Relaxed structures from a DFT study of the coincidence interface of Al(111) with Al-terminated α-Al2O3(0001)

They can include metastable forms and reference structures, such as a clean host or a free molecule. Learned potentials proposed many of the starting structures, and made any amorphous part.

A slab (Al81O48), relaxed in r2SCAN with the first 129 atoms held:
129
Lattice="8.4746 4.8928 0 -8.4746 4.8928 0 0 0 29.7952" pbc="T T F"
Al 7.152 5.36 6.239
Al -2.736 2.903 6.25
Al 0.073 2.898 6.24
Al -6.99 5.358 6.248
Al 4.32 5.353 6.239
Al 0.08 7.808 6.247
Al 2.902 2.912 6.27
Al 1.505 5.342 6.271
Al -4.161 5.353 6.276
Al -1.331 5.35 6.269
Al -2.734 7.801 6.253
Al 2.907 7.798 6.252
Al -1.336 2.082 8.558
Al 1.494 2.086 8.555
Al -5.557 4.528 8.555
Al -2.727 4.523 8.587
Al 0.082 4.541 8.594
Al 2.911 4.535 8.594
Al 5.721 4.547 8.591
Al -4.138 6.991 8.579
Al -1.322 7.006 8.577
Al 1.492 6.993 8.576
Al 4.322 6.964 8.585
Al 0.074 9.442 8.598
Al -4.137 3.717 10.847
Al -5.555 6.183 10.808
Al 1.502 8.618 10.848
Al 0.086 1.317 10.87
Al -1.302 3.699 10.884
Al 1.479 3.72 10.877
Al 4.337 3.725 10.915
Al -2.729 6.195 10.851
Al 0.086 6.162 10.906
Al 2.891 6.18 10.86
Al 5.751 6.185 10.897
Al -1.347 8.642 10.896
Al 2.897 2.892 13.149
Al -4.157 5.343 13.099
Al -6.938 5.386 13.063
Al 4.264 5.398 13.132
Al 0.062 7.818 13.128
Al 2.905 7.838 13.146
Al -2.756 2.896 13.184
Al -1.33 5.31 13.168
Al 1.426 5.293 13.212
Al 7.275 5.43 13.198
Al -2.789 7.768 13.292
Al 5.709 4.817 15.263
Al 1.471 7.315 15.501
Al 0.006 0.112 15.652
Al -4.096 2.489 15.663
Al 0.01 4.765 15.717
Al -4.165 7.257 15.792
O -7.04 4.066 16.228
O 0.061 6.501 16.256
O 2.892 6.505 16.256
O 0.087 1.658 16.499
O -1.432 4.046 16.476
O 1.46 4.043 16.502
O -4.171 4.05 16.515
O 4.407 4.122 16.482
O 7.012 4.103 16.489
O 5.715 6.335 16.45
O -5.621 6.51 16.474
O -2.752 6.464 16.528
Al -5.664 4.82 17.192
Al 2.836 4.968 17.226
Al -1.27 7.265 17.203
Al -1.353 2.425 17.258
Al 1.498 2.437 17.474
Al -2.8 4.875 17.499
Al 5.666 4.837 17.865
O -6.854 5.588 18.533
O -2.639 3.136 18.573
O -0.062 3.103 18.605
O 2.874 3.372 18.579
O -4.269 5.586 18.615
O 4.133 5.633 18.611
O -1.33 5.843 18.572
O -1.403 0.871 18.657
O -5.608 3.331 18.696
O 1.547 5.609 18.697
O -2.711 8.091 18.686
O -0.099 8.106 18.686
Al 0.117 0.076 19.308
Al -0.018 4.771 19.337
Al -4.12 2.436 19.377
Al -4.239 7.272 19.371
Al 1.435 7.309 19.41
Al -5.52 4.883 19.831
Al -1.454 7.315 19.829
Al -1.378 2.399 19.866
Al 2.836 4.777 19.856
O 0.013 1.388 20.733
O -1.242 4.098 20.725
O 0.133 6.48 20.698
O 2.815 6.58 20.734
O 1.362 8.891 20.664
O -4.191 3.928 20.797
O 4.188 3.962 20.836
O 1.362 4.073 20.814
O -5.508 6.518 20.753
O -2.881 6.565 20.796
O 5.558 6.561 20.765
O -1.37 8.8 21.003
Al 1.44 2.37 21.753
Al 5.616 4.849 21.84
Al -2.767 4.875 21.764
Al -4.186 2.451 22.033
Al 0.043 4.814 22.026
Al -0.013 9.723 22.036
Al -4.227 7.289 22.06
Al 1.448 7.275 22.077
Al -1.437 7.415 22.624
O -1.378 5.675 22.741
O -7.082 5.687 22.805
O 4.294 5.718 22.849
O 2.778 3.073 22.899
O 0.099 3.188 22.855
O -2.819 3.32 22.881
O 5.536 3.312 22.946
Al 2.859 4.777 22.859
O 7.029 5.599 22.887
O -4.101 5.668 22.881
O 1.395 5.679 22.929
O 0.124 8.134 22.946
O 2.849 8.055 22.935
Al -1.396 2.4 23.019
Al -5.594 4.872 22.969

A slab (Al82O48), relaxed in r2SCAN with the first 130 atoms held:
130
Lattice="8.4746 4.8928 0 -8.4746 4.8928 0 0 0 29.7952" pbc="T T F"
Al -2.778 3.18 6.22
Al 7.116 5.635 6.217
Al 0.043 3.181 6.234
Al 2.884 3.197 6.236
Al -7.015 5.636 6.227
Al -4.19 5.632 6.238
Al -1.363 5.643 6.234
Al 1.483 5.631 6.233
Al 4.296 5.633 6.216
Al -2.76 8.078 6.236
Al 0.054 8.082 6.219
Al 2.88 8.079 6.229
Al -1.366 2.365 8.55
Al 1.465 2.369 8.552
Al -5.597 4.811 8.552
Al -2.771 4.813 8.555
Al 0.054 4.821 8.577
Al 2.89 4.825 8.566
Al 5.705 4.83 8.59
Al -4.18 7.278 8.572
Al -1.351 7.278 8.562
Al 1.471 7.269 8.567
Al 4.301 7.254 8.583
Al 0.047 9.71 8.58
Al 0.043 1.562 10.836
Al -4.179 3.999 10.841
Al -1.358 3.988 10.848
Al 1.469 4.012 10.848
Al -5.592 6.456 10.822
Al -2.772 6.466 10.829
Al 1.47 8.888 10.847
Al 4.3 4.006 10.895
Al 0.057 6.458 10.858
Al 2.877 6.456 10.858
Al 5.712 6.451 10.893
Al -1.368 8.909 10.893
Al -6.971 5.648 13.094
Al -4.188 5.614 13.127
Al -1.374 5.619 13.108
Al 0.042 8.079 13.145
Al -1.266 0.766 13.223
Al -2.758 3.178 13.199
Al 0.061 3.207 13.182
Al 2.873 3.176 13.159
Al 1.46 5.621 13.165
Al 4.266 5.669 13.156
Al -2.809 8.014 13.235
Al 2.892 8.113 13.162
Al 5.692 4.871 15.274
Al 1.453 7.35 15.493
Al -0.002 0.15 15.652
Al -4.114 2.531 15.666
Al -0.003 4.761 15.71
Al -4.188 7.295 15.784
O -7.058 4.095 16.242
O 0.035 6.516 16.222
O 2.874 6.549 16.26
O 0.072 1.691 16.515
O 2.835 1.654 16.478
O -4.187 4.089 16.524
O -1.454 4.084 16.487
O 1.452 4.079 16.512
O 6.998 4.142 16.484
O 4.389 4.164 16.474
O 5.698 6.378 16.461
O -2.771 6.507 16.518
Al -5.681 4.856 17.197
Al 2.821 5.011 17.231
Al -1.281 7.297 17.186
Al -1.37 2.463 17.269
Al 1.486 2.475 17.484
Al -2.818 4.918 17.501
Al 5.651 4.875 17.871
O -6.867 5.627 18.541
O -0.078 3.142 18.611
O -2.654 3.173 18.583
O 2.86 3.411 18.584
O -4.282 5.627 18.619
O 4.117 5.672 18.614
O -1.345 5.884 18.566
O -1.419 0.908 18.664
O -5.621 3.371 18.702
O 1.532 5.649 18.699
O -2.729 8.131 18.686
O -0.112 8.144 18.682
Al 0.103 0.115 19.309
Al -0.034 4.811 19.339
Al -4.135 2.475 19.381
Al -4.254 7.313 19.376
Al 1.42 7.349 19.412
Al -5.533 4.923 19.835
Al -1.47 7.354 19.822
Al -1.394 2.438 19.872
Al 2.82 4.815 19.862
O -0.002 1.427 20.737
O -1.259 4.138 20.729
O 0.117 6.518 20.698
O 2.799 6.619 20.738
O 1.345 8.93 20.666
O -2.933 1.705 20.771
O -4.206 3.967 20.802
O 4.175 4 20.836
O 1.343 4.111 20.813
O -5.522 6.558 20.759
O -2.893 6.604 20.798
O -1.385 8.835 21.004
Al 1.424 2.41 21.755
Al -2.782 4.915 21.768
Al 5.6 4.888 21.842
Al -4.2 2.491 22.038
Al 0.028 4.853 22.027
Al -0.026 9.762 22.038
Al -4.243 7.329 22.063
Al 1.434 7.313 22.079
Al -1.452 7.456 22.615
O -1.392 5.716 22.743
O 1.378 0.834 22.809
O 2.762 3.114 22.902
O 0.084 3.227 22.857
O -2.833 3.358 22.886
O 5.52 3.351 22.947
Al 2.844 4.818 22.878
O 7.014 5.637 22.888
O -4.116 5.708 22.885
O 1.38 5.717 22.932
O 4.278 5.757 22.855
O 2.834 8.094 22.94
O 0.109 8.172 22.946
Al -1.41 2.438 23.023
Al -5.61 4.912 22.971

A slab (Al82O48), relaxed in r2SCAN with the first 130 atoms held:
130
Lattice="8.4746 4.8928 0 -8.4746 4.8928 0 0 0 29.7952" pbc="T T F"
Al -1.449 1.007 6.268
Al -2.866 3.458 6.297
Al 1.367 1.004 6.258
Al -5.693 3.473 6.271
Al -0.048 3.452 6.275
Al 2.779 3.457 6.276
Al 5.608 3.456 6.287
Al -4.292 5.898 6.279
Al -1.456 5.907 6.299
Al 1.379 5.9 6.293
Al 4.187 5.898 6.295
Al -0.035 8.357 6.279
Al -0.035 0.199 8.641
Al -4.271 2.638 8.623
Al -1.441 2.624 8.598
Al 1.37 2.642 8.622
Al 4.176 2.65 8.612
Al -5.703 5.1 8.588
Al -2.882 5.087 8.614
Al -0.048 5.075 8.611
Al 2.775 5.088 8.624
Al 5.622 5.084 8.614
Al -1.464 7.532 8.6
Al 1.361 7.54 8.605
Al -2.861 1.821 10.934
Al -0.041 1.824 10.936
Al 2.781 1.806 10.916
Al -7.084 4.247 10.92
Al -4.322 4.26 10.907
Al -1.449 4.25 10.878
Al 1.358 4.254 10.929
Al 4.203 4.263 10.889
Al 7.01 4.27 10.923
Al -2.882 6.712 10.879
Al -0.031 6.716 10.886
Al 2.785 6.729 10.914
Al -1.488 5.902 13.109
Al 1.379 0.926 13.171
Al -1.424 1.001 13.247
Al 5.619 3.421 13.224
Al -2.952 3.456 13.197
Al 2.822 3.465 13.176
Al -4.3 5.901 13.204
Al 1.381 5.92 13.188
Al 4.192 5.922 13.177
Al -0.015 8.302 13.164
Al -0.113 3.521 13.287
Al 1.445 2.563 15.261
Al 1.39 7.34 15.54
Al 0.059 0.136 15.566
Al -4.098 2.641 15.648
Al 5.708 4.917 15.579
Al -0.094 4.854 15.718
Al -4.177 7.319 15.713
O -7.002 4.114 16.238
O -2.757 1.667 16.326
O 4.261 4.146 16.337
O 0.001 6.548 16.334
O 2.892 6.611 16.253
O 7.146 4.149 16.355
O 0.146 1.773 16.502
O 2.716 1.76 16.483
O 1.447 4.031 16.53
O -4.199 4.181 16.536
O -1.463 4.129 16.562
O -2.799 6.584 16.58
Al -5.696 4.887 17.238
Al 2.934 5.04 17.226
Al -1.436 2.46 17.268
Al -1.328 7.444 17.26
Al -2.805 4.984 17.525
Al 1.46 2.533 17.847
O -2.663 3.245 18.609
O -6.927 5.697 18.612
O -4.365 5.669 18.606
O -1.384 5.92 18.637
O -1.406 1.011 18.7
O -0.073 3.211 18.668
O -5.675 3.45 18.702
O 2.864 3.451 18.668
O 1.53 5.684 18.702
O 4.098 5.744 18.692
O -2.708 8.159 18.74
O -0.123 8.179 18.706
Al 0.042 0.121 19.407
Al -4.174 2.604 19.358
Al -0.04 4.9 19.397
Al 5.627 4.96 19.4
Al -4.229 7.31 19.396
Al 1.393 7.384 19.402
Al -1.362 2.542 19.903
Al -5.586 4.981 19.89
Al -1.472 7.342 19.942
Al 2.766 4.899 19.955
O 4.346 4.125 20.716
O 5.531 6.549 20.683
O 0.107 6.553 20.702
O 1.296 9.006 20.694
O -0.001 1.541 20.816
O 2.952 1.733 20.787
O -4.235 3.981 20.793
O -1.282 4.189 20.784
O 1.287 4.165 20.811
O 7.018 4.259 20.757
O -2.96 6.609 20.796
O 2.754 6.696 20.757
Al 1.442 2.497 21.808
Al -2.792 4.943 21.792
Al -4.292 2.484 22.036
Al -0.053 0.04 22.059
Al 0.037 4.89 22.091
Al 5.603 4.883 22.092
Al -4.204 7.338 22.088
Al 1.369 7.329 22.094
O -2.868 3.33 22.833
O 2.826 3.252 22.831
O -1.413 5.701 22.82
O 1.368 0.887 22.856
O 0.097 3.276 22.932
O -4.135 5.719 22.921
O 4.23 5.766 22.881
O -0.005 8.206 22.883
O 5.608 3.311 22.961
O 7.007 5.683 22.967
O 1.367 5.76 22.971
O 2.777 8.13 22.955
Al -1.405 2.496 23.079
Al -5.639 4.943 23.07
Al 2.814 4.882 23.516
Al -1.424 7.324 23.521

A slab (Al82O48), relaxed in r2SCAN with the first 130 atoms held:
130
Lattice="8.4746 4.8928 0 -8.4746 4.8928 0 0 0 29.7952" pbc="T T F"
Al -1.349 0.878 6.269
Al -2.76 3.323 6.3
Al 1.472 0.88 6.281
Al -5.595 3.33 6.293
Al 0.059 3.32 6.293
Al 2.876 3.333 6.275
Al 5.709 3.322 6.292
Al -4.189 5.779 6.279
Al -1.35 5.776 6.298
Al 1.481 5.761 6.274
Al 4.287 5.762 6.276
Al 0.065 8.211 6.291
Al 0.06 0.077 8.635
Al -4.189 2.491 8.638
Al -1.359 2.492 8.595
Al 4.293 2.507 8.608
Al -2.784 4.949 8.599
Al 0.059 4.943 8.615
Al 2.884 4.946 8.607
Al 5.724 4.941 8.611
Al -5.6 4.972 8.597
Al -1.346 7.401 8.613
Al 1.471 7.41 8.614
Al 1.47 2.512 8.651
Al -2.755 1.682 10.893
Al 0.053 1.697 10.941
Al 2.881 1.685 10.92
Al -7.003 4.126 10.919
Al -4.2 4.139 10.89
Al -1.343 4.135 10.881
Al 4.296 4.131 10.892
Al 7.108 4.139 10.921
Al -2.782 6.596 10.873
Al 0.073 6.572 10.894
Al 2.851 6.567 10.947
Al 1.468 4.157 10.962
Al -2.784 3.323 13.14
Al -1.382 5.792 13.125
Al 4.302 5.753 13.136
Al -1.342 0.9 13.247
Al 1.461 0.856 13.2
Al -5.591 3.289 13.241
Al 2.925 3.331 13.18
Al -4.189 5.761 13.213
Al -2.751 8.192 13.241
Al 0.07 8.162 13.177
Al 0.014 3.473 13.254
Al 1.455 2.543 15.271
Al 1.448 7.428 15.545
Al 0.039 0.143 15.596
Al -4.179 2.653 15.623
Al 5.68 4.918 15.56
Al -0.122 4.827 15.702
Al -4.177 7.321 15.716
O 0.032 6.545 16.24
O -2.8 1.684 16.285
O -7.052 4.145 16.339
O 4.251 4.138 16.344
O 2.858 6.566 16.269
O 7.12 4.146 16.351
O 0.122 1.78 16.508
O 2.711 1.763 16.494
O 1.428 4.025 16.515
O -1.483 4.124 16.557
O -4.22 4.18 16.553
O -2.797 6.577 16.573
Al 2.916 5.018 17.238
Al -1.306 7.426 17.222
Al -1.479 2.454 17.254
Al -5.702 4.906 17.267
Al -2.821 4.981 17.523
Al 1.432 2.539 17.856
O -2.68 3.248 18.608
O -6.942 5.715 18.633
O -4.38 5.676 18.612
O -1.384 5.926 18.614
O -1.427 1.017 18.691
O -0.09 3.222 18.673
O -5.689 3.459 18.716
O 2.843 3.462 18.666
O 1.513 5.688 18.706
O 4.082 5.747 18.7
O -2.733 8.162 18.744
O -0.138 8.178 18.696
Al 0.022 0.124 19.405
Al -4.191 2.607 19.362
Al -0.053 4.907 19.401
Al 5.611 4.962 19.398
Al -4.248 7.318 19.398
Al 1.377 7.388 19.403
Al -1.376 2.55 19.899
Al -5.604 4.988 19.903
Al -1.491 7.349 19.926
Al 2.75 4.91 19.962
O 4.326 4.13 20.724
O 7.005 4.267 20.748
O 0.087 6.559 20.699
O 5.517 6.556 20.685
O 1.275 9.01 20.697
O -0.021 1.549 20.817
O 2.938 1.744 20.791
O -4.25 3.989 20.799
O -1.3 4.2 20.782
O 1.272 4.172 20.816
O -2.973 6.612 20.794
O 2.736 6.703 20.762
Al 1.425 2.507 21.811
Al -2.809 4.952 21.794
Al -4.309 2.494 22.041
Al -0.069 0.048 22.056
Al 4.254 2.456 22.088
Al 0.019 4.9 22.092
Al 5.584 4.894 22.09
Al 1.352 7.339 22.094
O -2.884 3.339 22.836
O 2.809 3.26 22.836
O -1.43 5.708 22.823
O 1.351 0.895 22.855
O 0.079 3.285 22.933
O -4.152 5.73 22.923
O 4.213 5.776 22.884
O -0.023 8.215 22.883
O 5.592 3.321 22.96
O 6.99 5.688 22.965
O 1.349 5.77 22.974
O 2.759 8.141 22.958
Al -1.422 2.501 23.072
Al -5.656 4.954 23.076
Al 2.796 4.891 23.519
Al -1.442 7.333 23.516

A slab (Al83O48), relaxed in r2SCAN with the first 131 atoms held:
131
Lattice="8.4746 4.8928 0 -8.4746 4.8928 0 0 0 29.7952" pbc="T T F"
Al -1.416 0.824 6.217
Al -2.822 3.266 6.208
Al -5.66 3.269 6.202
Al -0.006 3.267 6.191
Al 2.807 3.267 6.208
Al -7.063 5.705 6.202
Al -4.251 5.701 6.202
Al -1.416 5.701 6.191
Al 1.397 5.706 6.191
Al 4.218 5.707 6.217
Al -2.827 8.144 6.217
Al -0.009 8.142 6.208
Al -1.411 2.457 8.537
Al 2.801 4.894 8.537
Al 5.641 4.892 8.526
Al -1.415 7.324 8.537
Al 0.004 0.005 8.553
Al 1.403 2.452 8.555
Al -5.658 4.892 8.556
Al -2.827 4.889 8.555
Al -0.008 4.892 8.568
Al -4.247 7.324 8.553
Al 1.399 7.333 8.555
Al 4.217 7.346 8.553
Al -2.828 1.642 10.803
Al 4.216 4.075 10.803
Al -1.413 8.958 10.803
Al -0.006 1.64 10.856
Al 2.814 1.63 10.871
Al -4.244 4.078 10.871
Al -1.428 4.078 10.863
Al 1.406 4.069 10.863
Al -2.825 6.515 10.856
Al -0.003 6.528 10.863
Al 2.806 6.519 10.856
Al 1.405 8.967 10.871
Al 5.658 3.274 13.097
Al 4.233 5.686 13.097
Al 7.034 5.714 13.097
Al -2.848 3.193 13.184
Al -5.608 3.254 13.17
Al -0.066 3.279 13.176
Al 2.882 3.281 13.184
Al 1.417 5.648 13.176
Al -7.101 5.667 13.17
Al -1.377 5.748 13.176
Al -4.265 5.753 13.17
Al -0.059 8.2 13.184
Al 1.394 2.437 15.249
Al -2.835 4.905 15.249
Al 1.416 7.333 15.249
Al -0.008 4.892 15.62
Al 4.229 2.52 15.673
Al 8.401 4.854 15.673
Al 4.294 7.301 15.673
O 0.097 1.689 16.438
O -2.835 6.402 16.438
O 2.713 6.584 16.438
O 2.692 1.689 16.455
O 1.388 3.936 16.463
O 4.257 4.104 16.489
O 7.015 4.087 16.489
O -4.132 4.154 16.455
O -1.534 4.16 16.463
O 5.652 6.484 16.489
O 0.121 6.579 16.463
O 1.414 8.832 16.455
Al -1.435 2.441 17.266
Al -5.658 4.892 17.262
Al 2.827 4.882 17.266
Al -1.418 7.352 17.266
Al 5.641 4.892 17.516
Al 1.398 2.444 17.873
Al -2.831 4.897 17.873
Al 1.408 7.333 17.873
O -1.41 0.967 18.568
O -2.717 3.214 18.628
O -0.132 3.205 18.598
O -5.642 3.399 18.595
O 2.798 3.385 18.628
O -6.959 5.624 18.595
O 1.514 5.628 18.598
O 4.091 5.641 18.568
O -4.373 5.652 18.595
O -1.407 5.842 18.598
O -2.707 8.068 18.568
O -0.107 8.076 18.628
Al 4.251 2.471 19.42
Al 8.432 4.898 19.42
Al 4.24 7.306 19.42
Al -0.008 4.892 19.454
Al -1.427 2.434 19.879
Al -5.658 4.892 19.897
Al 2.829 4.891 19.879
Al -1.427 7.349 19.879
O -0.021 1.517 20.754
O -2.931 1.695 20.753
O -4.26 3.966 20.766
O 4.222 3.959 20.753
O -7.159 4.143 20.766
O -1.312 4.12 20.765
O 1.312 4.149 20.765
O -0.025 6.407 20.765
O -5.556 6.565 20.766
O -2.925 6.59 20.754
O 2.921 6.568 20.754
O -1.315 9.021 20.753
Al 1.406 2.445 21.773
Al -2.834 4.89 21.773
Al 5.641 4.892 21.756
Al 1.403 7.34 21.773
Al 4.227 2.443 22.039
Al 8.469 4.891 22.039
Al 4.228 7.34 22.039
Al -0.008 4.892 22.054
O 1.357 0.888 22.868
Al -1.419 2.444 22.931
O 2.779 3.187 22.865
O -2.878 3.33 22.865
O 0.079 3.263 22.871
O 5.595 3.334 22.857
Al -5.658 4.892 22.921
Al 2.817 4.894 22.931
O -1.463 5.63 22.871
O 7.014 5.631 22.857
O -4.158 5.712 22.868
O 4.315 5.71 22.857
O 1.359 5.782 22.871
Al -1.423 7.338 22.931
O 2.777 8.076 22.868
O 0.074 8.158 22.865

A slab (Al83O48), relaxed in r2SCAN with the first 131 atoms held:
131
Lattice="8.4746 4.8928 0 -8.4746 4.8928 0 0 0 29.7952" pbc="T T F"
Al -1.397 0.849 6.153
Al -2.81 3.285 6.174
Al 1.416 0.858 6.157
Al -5.649 3.309 6.173
Al 0.004 3.287 6.165
Al 2.834 3.306 6.164
Al 5.666 3.304 6.17
Al -4.24 5.749 6.177
Al 1.43 5.74 6.169
Al 4.246 5.737 6.17
Al -1.406 5.752 6.182
Al 0.009 8.199 6.161
Al 0.002 0.044 8.532
Al -4.224 2.473 8.518
Al -1.402 2.469 8.494
Al 1.416 2.476 8.522
Al 4.232 2.491 8.509
Al -5.652 4.933 8.502
Al -2.82 4.93 8.493
Al 0.016 4.929 8.515
Al 2.832 4.925 8.518
Al 5.662 4.927 8.527
Al -1.4 7.39 8.5
Al 1.421 7.385 8.508
Al -2.805 1.668 10.832
Al 0.006 1.674 10.832
Al 2.826 1.671 10.823
Al -7.051 4.107 10.808
Al -4.241 4.113 10.788
Al -1.398 4.092 10.773
Al 1.423 4.107 10.839
Al 4.249 4.111 10.832
Al 7.062 4.117 10.838
Al -2.822 6.569 10.76
Al 0.011 6.574 10.793
Al 2.834 6.56 10.81
Al -1.426 5.746 13.017
Al -5.625 3.311 13.132
Al -2.818 3.307 13.109
Al -7.047 5.7 13.113
Al -4.236 5.72 13.08
Al 1.418 5.75 13.096
Al 4.237 5.778 13.107
Al -2.82 8.103 13.148
Al -0.019 8.179 13.128
Al -1.353 0.886 13.168
Al 2.889 3.302 13.159
Al -0.044 3.369 13.174
Al 1.425 2.475 15.198
Al 5.641 4.891 15.192
Al 1.375 7.344 15.426
Al -0.05 0.07 15.525
Al -4.196 2.525 15.569
Al -0.134 4.788 15.56
Al -4.209 7.317 15.627
O -0.025 6.488 16.218
O 2.799 6.544 16.239
O 1.345 8.958 16.276
O 5.645 6.386 16.436
O 0.11 1.718 16.463
O 2.691 1.694 16.451
O 1.408 3.959 16.47
O -4.256 4.075 16.497
O -1.495 4.084 16.492
O 6.939 4.148 16.475
O 4.331 4.163 16.459
O -2.86 6.51 16.488
Al 2.787 5.005 17.142
Al -1.353 7.294 17.142
Al -1.434 2.447 17.217
Al -5.755 4.808 17.185
Al -2.89 4.914 17.437
Al 1.433 2.437 17.798
Al 5.617 4.868 17.796
O -1.443 5.901 18.529
O -1.433 0.95 18.594
O -2.677 3.184 18.568
O -0.079 3.167 18.644
O 2.823 3.351 18.632
O -6.959 5.607 18.596
O -4.376 5.618 18.573
O 4.074 5.652 18.586
O -5.665 3.36 18.688
O 1.482 5.589 18.665
O -2.766 8.138 18.667
O -0.138 8.109 18.66
Al -4.157 2.465 19.345
Al -0.153 4.886 19.268
Al -0.035 0.046 19.374
Al -4.244 7.273 19.372
Al 1.385 7.314 19.366
Al 2.823 4.805 19.805
Al -5.586 4.897 19.832
Al -1.501 7.383 19.823
Al -1.412 2.441 19.852
O 0.07 6.471 20.642
O -2.946 1.706 20.727
O -1.243 4.15 20.709
O 2.767 6.596 20.692
O 1.324 8.881 20.696
O -0.012 1.465 20.754
O -4.228 3.956 20.78
O 4.172 3.977 20.823
O -5.542 6.502 20.787
O -2.925 6.586 20.757
O -1.343 9.007 20.809
O 1.495 4.125 20.962
Al -2.803 4.89 21.734
Al 1.437 2.376 21.811
Al 5.607 4.891 21.779
Al -4.217 2.46 22.018
Al 0.033 4.844 22.012
Al 8.414 4.867 22.023
Al 1.421 7.327 22.041
Al -4.233 7.309 22.054
Al 2.763 4.767 22.575
O 1.353 0.796 22.827
O -2.842 3.329 22.847
O -1.411 5.639 22.782
O 4.229 5.705 22.755
O 2.798 3.072 22.926
O 0.079 3.22 22.86
O 5.581 3.332 22.885
Al -5.604 4.908 22.923
O 6.988 5.62 22.884
O -4.094 5.69 22.883
O 1.35 5.75 22.909
Al -1.447 7.338 22.928
O 2.824 8.089 22.91
O 0.058 8.158 22.92
Al -1.413 2.422 23.003

A slab (Al83O48), relaxed in r2SCAN with the first 131 atoms held:
131
Lattice="8.4746 4.8928 0 -8.4746 4.8928 0 0 0 29.7952" pbc="T T F"
Al -1.43 8.919 6.15
Al 5.639 6.474 6.171
Al -4.248 4.046 6.145
Al 1.414 4.028 6.147
Al -2.84 6.485 6.15
Al 0 1.588 6.171
Al -1.428 4.048 6.163
Al 4.224 4.028 6.153
Al -5.654 6.476 6.153
Al -0.01 6.491 6.156
Al 2.804 6.483 6.156
Al 1.402 8.92 6.154
Al -2.847 3.229 8.482
Al 0.003 3.226 8.479
Al 2.824 3.218 8.494
Al -7.063 5.66 8.512
Al -4.253 5.672 8.504
Al -1.427 5.669 8.512
Al 1.397 5.665 8.496
Al 4.223 5.659 8.5
Al 7.057 5.656 8.485
Al -2.836 8.1 8.496
Al -0.018 8.114 8.502
Al 2.811 8.114 8.493
Al -1.414 2.408 10.737
Al 1.405 2.411 10.748
Al 5.643 4.838 10.741
Al -5.654 4.847 10.838
Al -0.012 4.843 10.817
Al 2.814 4.834 10.812
Al -2.841 4.851 10.765
Al -4.241 7.294 10.823
Al -1.436 7.309 10.835
Al 1.399 7.302 10.752
Al 4.224 7.309 10.795
Al -0.011 9.744 10.824
Al 5.657 6.492 13.013
Al -0.009 1.61 13.08
Al 2.813 1.629 13.1
Al -1.408 4.032 13.104
Al 1.382 4.037 13.131
Al 4.232 4.047 13.119
Al 7.059 4.126 13.143
Al -0.008 6.453 13.09
Al 2.821 6.47 13.079
Al 1.35 8.927 13.14
Al -4.202 3.96 13.164
Al -2.887 6.469 13.152
Al -5.666 4.862 15.19
Al -1.406 7.342 15.185
Al 2.857 4.888 15.423
Al -4.099 2.546 15.549
Al -4.194 7.274 15.522
Al -0.037 0.03 15.618
Al -0.043 4.811 15.561
O 1.434 5.69 16.234
O 4.257 5.743 16.217
O 2.887 3.275 16.276
O -6.933 5.644 16.442
O -1.411 5.847 16.426
O -0.099 8.071 16.449
O -1.384 0.831 16.484
O -2.745 3.257 16.486
O 0.015 3.264 16.493
O -5.649 3.381 16.459
O -4.351 5.622 16.452
O -2.707 8.083 16.466
Al 5.585 4.937 17.14
Al 1.446 7.23 17.134
Al 1.512 2.53 17.18
Al -2.807 4.893 17.208
Al -1.352 2.426 17.432
Al -5.675 4.903 17.789
Al -1.384 7.364 17.787
O 5.676 6.333 18.524
O 0.135 1.72 18.567
O 2.718 1.731 18.588
O -4.163 4.173 18.635
O -1.564 4.156 18.561
O -2.808 6.39 18.585
O 0.159 6.581 18.577
O 1.41 8.88 18.622
O 1.423 3.979 18.681
O 4.372 4.123 18.652
O 6.997 4.095 18.657
O 2.751 6.644 18.658
Al -4.089 2.455 19.26
Al -0.083 4.875 19.337
Al 0.002 0.064 19.364
Al 2.849 4.918 19.357
Al -4.206 7.293 19.366
Al 1.345 2.442 19.826
Al -2.829 4.899 19.844
Al 5.734 4.85 19.817
Al 1.409 7.427 19.797
O 4.163 5.761 20.635
O -2.999 3.19 20.701
O 2.909 3.351 20.687
O -1.295 5.634 20.719
O 1.465 5.636 20.682
O 7.158 5.647 20.75
O -4.228 5.875 20.746
O 1.301 0.837 20.779
O 5.576 3.226 20.801
O -0.013 3.383 20.773
O 0.059 8.259 20.811
O 2.738 8.106 20.955
Al -1.438 2.45 21.726
Al -5.679 4.963 21.802
Al -1.373 7.343 21.769
Al -0.008 0.031 22.046
Al -4.273 2.496 22.005
Al -0.023 4.881 22.01
Al 2.814 4.905 22.032
Al -4.18 7.365 22.015
Al 1.473 7.465 22.57
O 0.006 6.53 22.745
O -2.83 1.701 22.774
O -1.398 4.011 22.839
O -5.594 6.544 22.819
O -0.146 1.649 22.875
Al 1.364 2.432 22.915
O -4.32 4.119 22.853
O 1.41 4.144 22.901
O 4.177 4.074 22.912
O -7.039 4.268 22.918
Al 5.681 4.895 22.921
O 2.885 6.482 22.901
O -2.753 6.612 22.875
O -1.347 8.901 22.877
Al -2.828 4.917 22.994
